Crystal record: SrAuF5 (P-1)

SrAuF5 was derived from CaAuF5 (P-1; itself a constructed crystal) by replacing Ca by Sr.

Our DFT code relaxed the cell in PBEsol, with our DFT code's soft PAW datasets, plane waves to 420 eV, Gaussian smearing of 0.02 eV. A copy was also relaxed with the hybrid HSE06 (our DFT code) and the machine-learned potential SevenNet-0.

Computing times, on virtual CPUs of a shared AMD EPYC server
Method | k-points | One run
PBEsol (our DFT code) | 6×5×4 | 31 s on 1 CPU
HSE06 (our DFT code) | 4×4×3 | 76 s on 1 CPU
HSE06 (Quantum ESPRESSO) | 4×3×3 | not given
RPA@r2SCAN (VASP) | n/a | not given
SevenNet-0 | n/a | under 1 s on 1 CPU
One run is the wall time to compute the 7-atom cell from scratch, at fixed geometry with those k-points, plus any analysis of its bands, orbitals and charges, which differs between methods. Semilocal runs correct the energies, forces and stresses of HSE06 (our DFT code) for a coarse k-mesh, and a single run's time leaves them out. The RPA's time for a cell covers about twenty starts of its program, on the primitive cell and several k-meshes, which count as one run.

The cell's proportions changed by 39% as it relaxed. The HSE06 k-mesh is coarse, which can put its gap about 0.05 eV off.

The crystal is triclinic (P-1). Its primitive cell in JSON:
{"lattice_angstrom": [[-4.5487, -0.5507, -0.2995], [1.0787, -4.5086, -0.2206], [1.7188, 1.2246, 5.9545]], "species": ["F", "F", "F", "F", "F", "Sr", "Au"], "fractional": [[0.5, 0.0, 0.0], [0.0177, 0.4358, 0.7981], [0.9823, 0.5642, 0.2019], [0.23, 0.1918, 0.4435], [0.77, 0.8082, 0.5565], [0.0, 0.0, 0.0], [0.0, 0.5, 0.5]]}

Property | Method and value
Band gap (eV) | PBEsol gives 2.15, HSE06 gives 4.42
Formation energy (eV/atom) | PBEsol gives −2.274, HSE06 gives −2.361, SevenNet-0 gives −2.253
Volume per atom (Å³) | PBEsol gives 17.42, HSE06 gives 18.77, SevenNet-0 gives 19.10
Bulk modulus (GPa) | PBEsol gives 21, HSE06 gives 17, SevenNet-0 gives 19

In PBEsol the gap is nearly direct; the valence edge is mainly F p; the conduction edge is mainly Au d and F p. OptPBE-vdW in the program VASP has no result, as it relaxes the crystal to another structure. Local-orbital rev-vdW-DF2 in the program CP2K has no result, as its relaxation didn't settle in 14 steps.

At 0 K, PBEsol finds no imaginary vibration at the zone centre, though SevenNet-0 finds a vibration that is very soft or unstable. The RPA's numerical error is about 5 meV per atom in a crystal with a clear gap and 15 in one without, or at times three times that, so it doesn't resolve smaller differences. In RPA@r2SCAN (VASP), at the PBEsol geometry and so with some strain energy, this crystal's formation energy from the elements is −2.321 eV/atom.